Relaxed structures from a DFT study of the midpoint of the slip by 1/2[1-11] on (110) in a random bcc Mo0.75Nb0.25 alloy

They can include metastable forms and reference structures, such as a clean host or a free molecule. Learned potentials proposed many of the starting structures, and made any amorphous part.

The alloy (54 Mo and 18 Nb atoms), relaxed in r2SCAN with the slip held at 50% of its length:
72
Lattice="7.3565 -5.2018 0 1.8391 10.4036 0 0.4598 -1.3005 13.7045" pbc="T T T"
Mo 5.499 -3.931 1.121
Mo 1.867 -1.293 1.139
Nb 4.603 -1.305 1.105
Mo 7.379 -1.313 1.101
Mo 0.945 1.299 1.129
Mo 3.674 1.329 1.123
Mo 6.409 1.337 1.13
Mo 2.763 3.878 1.14
Mo 5.49 3.89 1.142
Nb 8.283 3.928 1.134
Nb 1.854 6.52 1.135
Mo 4.598 6.486 1.125
Mo 7.372 -5.203 3.361
Nb 3.654 -2.62 3.385
Nb 6.457 -2.609 3.359
Mo 2.777 0.031 3.364
Mo 5.491 0.028 3.387
Nb 8.268 -0.011 3.388
Mo 1.886 2.593 3.374
Mo 4.592 2.606 3.381
Mo 7.318 2.607 3.373
Mo 3.696 5.183 3.378
Mo 6.428 5.177 3.368
Mo 2.745 7.805 3.371
Mo 5.476 -3.897 5.644
Nb 1.879 -1.307 5.618
Mo 4.627 -1.294 5.628
Mo 7.346 -1.287 5.64
Nb 0.923 1.332 5.611
Mo 3.712 1.309 5.633
Mo 6.42 1.294 5.611
Mo 2.772 3.896 5.612
Mo 5.494 3.894 5.621
Nb 8.231 3.888 5.609
Mo 1.835 6.481 5.625
Mo 4.606 6.482 5.617
Mo 6.429 -2.582 7.849
Mo 5.521 -0.005 7.844
Mo 8.25 -0.016 7.844
Nb 7.336 -5.189 7.915
Mo 3.69 -2.582 7.889
Mo 2.794 0.02 7.871
Mo 1.858 2.6 7.862
Mo 4.623 2.579 7.858
Mo 7.306 2.582 7.886
Nb 3.709 5.192 7.869
Mo 6.438 5.219 7.867
Nb 2.725 7.779 7.883
Mo 7.333 -1.314 10.031
Mo 5.499 -3.867 10.102
Mo 4.606 -1.33 10.064
Mo 3.727 1.243 10.097
Mo 6.448 1.226 10.108
Mo 0.919 1.365 10.103
Nb 2.768 3.875 10.145
Mo 1.806 6.526 10.13
Mo 4.594 6.524 10.139
Nb 1.825 -1.258 10.199
Nb 5.556 3.902 10.189
Mo 8.245 3.92 10.184
Nb 6.919 -3.984 12.549
Nb 5.92 -1.231 12.492
Mo 2.354 1.264 12.542
Nb 1.357 3.906 12.547
Mo 3.224 -1.297 12.603
Mo 5.027 1.389 12.576
Mo 7.789 1.363 12.553
Mo 4.151 3.912 12.65
Mo 6.913 3.887 12.649
Mo 3.239 6.506 12.578
Mo 5.957 6.477 12.55
Mo 2.338 9.037 12.633

The alloy (54 Mo and 18 Nb atoms), relaxed in r2SCAN with the slip held at 50% of its length:
72
Lattice="7.3565 -5.2018 0 1.8391 10.4037 0 -1.3793 0 13.7" pbc="T T T"
Mo 6.826 3.908 1.225
Nb 3.216 6.499 1.245
Nb 2.275 9.14 1.228
Mo 6.855 -3.867 1.311
Mo 3.285 -1.329 1.323
Nb 2.311 1.321 1.294
Mo 5.106 1.273 1.315
Mo 7.776 1.285 1.252
Mo 1.369 3.926 1.273
Mo 4.151 3.856 1.289
Mo 6.002 6.513 1.286
Mo 6 -1.311 1.355
Mo 0.455 2.596 3.536
Mo 3.203 2.586 3.537
Nb 5.989 2.569 3.525
Mo 2.264 5.205 3.515
Nb 5.039 5.245 3.518
Nb 7.837 5.205 3.527
Mo 1.385 7.78 3.512
Mo 4.137 7.85 3.517
Mo 5.066 -2.569 3.567
Mo 1.391 -0.007 3.564
Mo 4.141 -0.011 3.56
Mo 6.907 -0.022 3.558
Mo 6.906 -3.899 5.787
Mo 3.224 -1.279 5.773
Mo 5.975 -1.285 5.777
Mo 2.298 1.277 5.782
Mo 5.061 1.268 5.804
Mo 7.781 1.313 5.777
Nb 1.365 3.894 5.793
Nb 4.164 3.856 5.794
Mo 6.92 3.893 5.798
Nb 3.199 6.522 5.767
Mo 5.996 6.513 5.776
Mo 2.296 9.136 5.763
Nb 5.087 -2.598 7.995
Mo 1.372 0.03 8.018
Mo 4.144 0.038 8.024
Mo 6.905 0.014 8.025
Mo 0.465 2.576 8.041
Mo 3.214 2.573 8.043
Mo 5.969 2.598 8.045
Mo 2.294 5.169 8.049
Mo 5.065 5.171 8.034
Mo 7.817 5.195 8.021
Nb 1.362 7.819 8.039
Nb 4.153 7.846 8.037
Mo 3.197 -1.265 10.292
Nb 5.977 -1.281 10.297
Mo -0.44 1.282 10.271
Mo 2.31 1.307 10.267
Mo 5.063 1.337 10.263
Mo 1.391 3.87 10.257
Mo 4.152 3.86 10.279
Mo 6.902 3.884 10.269
Mo 0.436 6.505 10.292
Nb 3.196 6.49 10.282
Nb 5.99 6.483 10.293
Mo 2.281 9.138 10.285
Nb 1.316 -0.014 12.548
Mo 6.913 0.028 12.509
Mo 0.434 2.627 12.51
Mo 3.214 2.583 12.534
Mo 6.001 2.609 12.511
Nb 2.317 5.143 12.531
Mo 5.111 5.185 12.517
Mo 7.769 5.228 12.503
Mo 1.367 7.816 12.483
Mo 5.069 -2.608 12.604
Nb 4.159 0.016 12.574
Mo 4.121 7.776 12.566

The alloy (54 Mo and 18 Nb atoms), relaxed in r2SCAN with the slip held at 50% of its length:
72
Lattice="7.3565 -5.2018 0 1.8391 10.4037 0 0.4598 -1.3005 13.702" pbc="T T T"
Mo 5.522 3.858 0.983
Mo 8.257 3.899 1.023
Mo 1.817 6.513 1.031
Mo 5.563 -3.922 1.111
Nb 1.839 -1.285 1.116
Mo 4.634 -1.341 1.135
Mo 7.335 -1.278 1.109
Mo 0.878 1.336 1.128
Nb 3.678 1.332 1.149
Mo 6.458 1.311 1.065
Mo 2.713 3.947 1.089
Nb 4.637 6.439 1.14
Nb 7.825 1.239 3.488
Mo 4.119 3.907 3.485
Nb 6.846 3.98 3.454
Mo 3.228 6.462 3.542
Nb 2.292 9.105 3.524
Mo 6.897 -3.846 3.573
Mo 3.247 -1.303 3.587
Mo 5.993 -1.3 3.576
Mo 2.28 1.276 3.584
Mo 5.043 1.27 3.564
Mo 1.402 3.829 3.557
Mo 5.997 6.605 3.571
Mo 5.065 -2.575 5.794
Mo 7.815 -2.587 5.798
Mo 1.387 -0.004 5.804
Mo 4.143 -0.024 5.812
Mo 6.911 -0.031 5.805
Nb 3.205 2.593 5.818
Nb 6.004 2.56 5.789
Mo 8.749 2.596 5.79
Mo 2.265 5.211 5.778
Nb 5.04 5.221 5.781
Mo 7.833 5.21 5.779
Mo 4.123 7.834 5.786
Nb 6.928 -3.904 8.004
Mo 3.216 -1.277 8.038
Mo 5.989 -1.263 8.041
Mo 5.058 1.275 8.05
Mo 1.384 3.92 8.037
Mo 6.903 3.869 8.039
Nb 3.193 6.523 8.043
Nb 5.994 6.538 8.047
Mo 2.299 9.096 8.033
Mo 2.307 1.273 8.054
Mo 7.804 1.307 8.05
Mo 4.128 3.872 8.058
Mo 5.045 -2.579 10.295
Nb 7.829 -2.592 10.303
Mo 1.4 -0.018 10.284
Mo 4.14 0.007 10.278
Mo 6.901 0.035 10.27
Mo 3.226 2.576 10.268
Mo 5.98 2.567 10.287
Mo 8.744 2.589 10.294
Mo 2.269 5.214 10.301
Nb 5.029 5.196 10.289
Nb 7.838 5.174 10.306
Mo 4.122 7.836 10.3
Nb 3.189 -1.29 12.532
Nb 6.001 -1.286 12.544
Mo 5.062 1.31 12.518
Mo 7.822 1.309 12.504
Mo 1.376 3.903 12.525
Nb 4.113 3.873 12.525
Mo 6.913 3.897 12.536
Mo 3.204 6.5 12.53
Mo 2.279 9.102 12.547
Mo 6.914 -3.925 12.575
Mo 2.277 1.301 12.554
Mo 5.999 6.493 12.557

The alloy (54 Mo and 18 Nb atoms), relaxed in r2SCAN with the slip held at 50% of its length:
72
Lattice="7.3565 -5.2018 0 1.8391 10.4037 0 -0.4598 1.3005 13.6993" pbc="T T T"
Mo 4.608 -1.313 1.1
Mo 7.352 -1.306 1.096
Mo 0.899 1.326 1.098
Nb 3.687 1.316 1.123
Mo 6.462 1.299 1.104
Mo 2.746 3.903 1.099
Mo 5.544 3.883 1.085
Mo 8.254 3.907 1.085
Mo 1.806 6.49 1.079
Nb 4.615 6.483 1.093
Mo 7.394 6.515 1.092
Nb 3.642 9.115 1.106
Mo 6.439 -2.533 3.324
Mo 5.507 -0.014 3.345
Mo 0.907 5.143 3.302
Mo 3.654 5.197 3.303
Mo 2.757 7.725 3.326
Mo 5.53 7.855 3.302
Mo 2.773 0.004 3.391
Nb 7.354 2.537 3.382
Mo 1.835 2.63 3.35
Mo 4.576 2.62 3.397
Nb 6.445 5.26 3.363
Nb 1.876 10.405 3.396
Mo 5.089 -2.612 5.745
Nb 4.112 7.859 5.749
Mo 4.173 0.016 5.791
Mo 6.895 -0.002 5.771
Mo 1.389 0.062 5.833
Mo 3.235 2.533 5.818
Mo 0.474 2.57 5.772
Nb 2.261 5.185 5.763
Nb 5.062 5.153 5.807
Mo 1.333 7.865 5.828
Mo 5.98 2.57 5.861
Mo 7.825 5.209 5.856
Mo 6.89 -3.899 8.049
Nb 3.237 -1.273 8.045
Nb 6.021 -1.306 7.997
Mo 2.295 1.327 8.041
Mo 7.833 1.313 8.049
Mo 5.968 6.479 8.049
Mo 5.076 1.331 8.056
Mo 1.399 3.874 8.056
Mo 4.132 3.878 8.06
Mo 6.871 3.911 8.089
Mo 3.21 6.472 8.065
Nb 2.27 9.121 8.066
Nb 5.076 -2.628 10.305
Mo 1.358 0.031 10.306
Mo 4.127 0.022 10.293
Nb 6.914 0.008 10.306
Mo 0.484 2.581 10.284
Mo 3.227 2.609 10.288
Mo 5.983 2.638 10.287
Mo 2.313 5.176 10.281
Mo 5.06 5.17 10.316
Mo 7.817 5.191 10.31
Mo 1.346 7.814 10.323
Nb 4.105 7.796 10.298
Mo 3.237 -1.303 12.547
Nb 2.271 1.308 12.521
Nb 5.091 1.315 12.55
Mo 7.82 1.303 12.547
Mo 4.152 3.912 12.542
Nb 3.195 6.47 12.546
Mo 2.272 9.107 12.542
Mo 6.865 -3.906 12.555
Mo 5.994 -1.322 12.572
Mo 1.36 3.9 12.554
Mo 6.899 3.91 12.551
Mo 5.993 6.493 12.553

The alloy (54 Mo and 18 Nb atoms), relaxed in r2SCAN with the slip held at 50% of its length:
72
Lattice="7.3565 -5.2018 0 1.8391 10.4037 0 1.3793 0 13.7039" pbc="T T T"
Mo 4.609 -1.322 1.111
Mo 7.347 -1.299 1.102
Mo 0.908 1.334 1.096
Nb 3.692 1.318 1.127
Mo 6.463 1.294 1.112
Mo 2.738 3.915 1.123
Mo 5.535 3.887 1.093
Mo 8.261 3.903 1.083
Mo 1.81 6.484 1.1
Nb 4.608 6.482 1.118
Mo 7.39 6.514 1.089
Nb 3.65 9.108 1.113
Mo 6.435 -2.565 3.324
Mo 5.519 -0.003 3.342
Mo 1.817 2.623 3.328
Nb 9.213 5.208 3.346
Mo 5.535 7.83 3.337
Mo 2.771 -0.001 3.371
Mo 8.278 -0.015 3.358
Mo 4.574 2.598 3.372
Nb 7.364 2.567 3.356
Mo 3.657 5.195 3.363
Nb 6.425 5.225 3.362
Mo 2.778 7.765 3.367
Mo 0.896 1.307 5.54
Mo 4.584 -1.273 5.556
Mo 7.283 -1.271 5.551
Mo 3.649 1.277 5.579
Mo 6.439 1.26 5.633
Nb 2.689 3.901 5.641
Mo 8.355 3.886 5.649
Mo 1.815 6.538 5.635
Nb 4.629 6.507 5.645
Mo 7.419 6.514 5.585
Mo 3.685 9.136 5.554
Nb 5.579 3.828 5.696
Nb 5.069 -2.587 7.999
Nb 7.919 -2.614 7.954
Mo 1.378 0.001 8.017
Mo 4.148 0.028 8.029
Mo 6.911 0.025 8.041
Mo 3.299 2.576 8.081
Mo 5.974 2.559 8.146
Mo 8.659 2.61 8.114
Mo 2.314 5.246 8.072
Mo 5.035 5.172 8.125
Mo 7.799 5.153 8.052
Nb 4.053 7.856 8.057
Nb 6.914 -3.924 10.305
Mo 3.206 -1.269 10.297
Mo 5.979 -1.29 10.285
Nb 8.753 -1.3 10.315
Mo 2.316 1.275 10.294
Mo 5.068 1.299 10.308
Mo 7.827 1.334 10.316
Mo 4.141 3.881 10.317
Mo 9.651 3.895 10.325
Mo 3.18 6.523 10.34
Nb 5.945 6.504 10.306
Mo 6.899 3.875 10.352
Nb 4.111 0.002 12.522
Mo 5.07 -2.602 12.554
Mo 7.831 -2.623 12.581
Mo 1.355 -0.006 12.556
Nb 6.926 0.011 12.558
Mo 3.202 2.598 12.568
Mo 5.989 2.612 12.564
Mo 8.742 2.608 12.572
Mo 2.301 5.204 12.569
Nb 5.033 5.175 12.563
Mo 7.832 5.197 12.567
Mo 4.114 7.808 12.553

The alloy (54 Mo and 18 Nb atoms), relaxed in r2SCAN with the slip held at 50% of its length:
72
Lattice="7.3565 -5.2018 0 1.8391 10.4037 0 -1.3793 0 13.7008" pbc="T T T"
Mo 5.556 -3.887 1.108
Nb 1.809 -1.293 1.128
Mo 4.616 -1.322 1.136
Mo 7.349 -1.303 1.121
Mo 0.906 1.333 1.121
Nb 3.692 1.315 1.136
Mo 6.463 1.289 1.116
Mo 2.732 3.915 1.13
Mo 5.535 3.888 1.093
Mo 8.26 3.904 1.086
Mo 1.805 6.484 1.103
Nb 4.608 6.488 1.124
Mo 3.683 -2.56 3.354
Mo 6.448 -2.574 3.369
Nb 0.016 0.007 3.368
Mo 2.767 -0.005 3.397
Mo 5.528 -0.015 3.368
Mo 1.83 2.603 3.35
Mo 4.586 2.589 3.367
Nb 7.359 2.572 3.352
Mo 0.921 5.182 3.375
Mo 3.651 5.201 3.351
Nb 6.427 5.241 3.359
Mo 2.76 7.78 3.367
Mo 5.531 -3.881 5.608
Mo 1.838 -1.271 5.598
Mo 4.621 -1.292 5.593
Mo 7.365 -1.293 5.592
Mo 0.928 1.303 5.621
Mo 3.681 1.267 5.585
Mo 6.452 1.261 5.625
Nb 2.734 3.894 5.619
Nb 5.536 3.864 5.628
Mo 8.291 3.901 5.641
Mo 1.799 6.52 5.613
Nb 4.569 6.531 5.61
Mo 2.769 0.034 7.838
Mo 5.543 0.038 7.808
Nb 3.66 -2.55 7.889
Nb 6.502 -2.613 7.854
Mo -0.013 0.001 7.862
Mo 1.902 2.557 7.854
Mo 4.621 2.578 7.864
Mo 7.304 2.602 7.879
Mo 0.939 5.201 7.892
Mo 3.68 5.163 7.895
Mo 6.421 5.178 7.863
Nb 2.677 7.837 7.889
Mo 3.165 -1.277 10.318
Nb 5.959 -1.268 10.287
Mo -0.409 1.278 10.334
Mo 2.281 1.314 10.3
Mo 5.029 1.354 10.283
Mo 1.39 3.891 10.289
Mo 4.14 3.858 10.346
Mo 6.919 3.866 10.332
Mo 0.426 6.523 10.333
Nb 3.21 6.481 10.305
Nb 6.052 6.464 10.314
Mo 2.291 9.126 10.35
Nb 1.354 0.003 12.549
Mo 5.069 -2.618 12.596
Nb 4.173 0.02 12.565
Mo 6.897 0.002 12.566
Mo 0.43 2.608 12.577
Mo 3.225 2.619 12.566
Mo 5.986 2.609 12.57
Nb 2.27 5.172 12.567
Mo 5.072 5.194 12.573
Mo 7.786 5.195 12.573
Mo 1.362 7.793 12.562
Mo 4.166 7.79 12.579

The alloy (54 Mo and 18 Nb atoms), relaxed in r2SCAN with the slip held at 50% of its length:
72
Lattice="7.3565 -5.2018 0 1.8391 10.4037 0 0.4598 -1.3005 13.703" pbc="T T T"
Mo 5.558 -3.895 1.135
Nb 1.818 -1.29 1.145
Mo 7.35 -1.299 1.143
Mo 0.911 1.327 1.129
Nb 3.688 1.312 1.138
Mo 6.456 1.295 1.132
Mo 2.735 3.914 1.136
Mo 5.52 3.892 1.086
Mo 8.252 3.915 1.096
Mo 1.81 6.483 1.108
Nb 4.613 6.478 1.129
Mo 4.621 -1.321 1.154
Nb 7.379 -5.199 3.379
Mo 3.692 -2.564 3.374
Mo 6.451 -2.575 3.387
Mo 2.774 -0.006 3.406
Mo 5.522 -0.007 3.381
Mo 8.275 -0.017 3.383
Mo 1.826 2.605 3.362
Mo 4.577 2.593 3.375
Nb 7.355 2.574 3.354
Mo 3.648 5.2 3.359
Nb 6.425 5.238 3.363
Mo 2.766 7.776 3.375
Mo 5.55 -3.894 5.623
Mo 1.838 -1.273 5.608
Mo 4.611 -1.285 5.61
Mo 7.352 -1.285 5.61
Mo 0.935 1.302 5.627
Mo 3.677 1.279 5.611
Mo 6.434 1.273 5.629
Nb 2.734 3.899 5.629
Nb 5.539 3.857 5.638
Mo 8.295 3.895 5.648
Mo 1.797 6.52 5.613
Nb 4.584 6.517 5.626
Nb 6.472 -2.609 7.837
Mo 2.755 0.028 7.845
Mo 7.359 -5.207 7.87
Nb 3.7 -2.571 7.88
Mo 5.517 0.044 7.863
Mo 8.268 0.028 7.859
Mo 1.85 2.567 7.876
Mo 4.598 2.575 7.87
Mo 7.348 2.601 7.875
Mo 3.665 5.179 7.882
Mo 6.443 5.175 7.898
Nb 2.742 7.812 7.882
Mo 1.807 -1.265 10.095
Nb 7.395 -1.282 10.135
Mo 4.589 -1.234 10.071
Mo 0.958 1.257 10.128
Mo 3.675 1.305 10.124
Mo 6.425 1.349 10.12
Mo 2.772 3.873 10.067
Mo 5.537 3.855 10.074
Mo 8.292 3.85 10.122
Mo 1.796 6.511 10.148
Nb 5.536 -3.915 10.203
Nb 4.545 6.499 10.192
Nb 3.176 -1.302 12.494
Nb 4.124 3.89 12.502
Mo 6.925 3.919 12.547
Mo 6.942 -3.928 12.635
Nb 5.996 -1.302 12.58
Mo 2.274 1.341 12.601
Mo 5.072 1.307 12.563
Mo 7.814 1.298 12.57
Mo 1.387 3.908 12.59
Mo 6.004 6.45 12.64
Mo 3.172 6.513 12.607
Mo 2.263 9.094 12.581
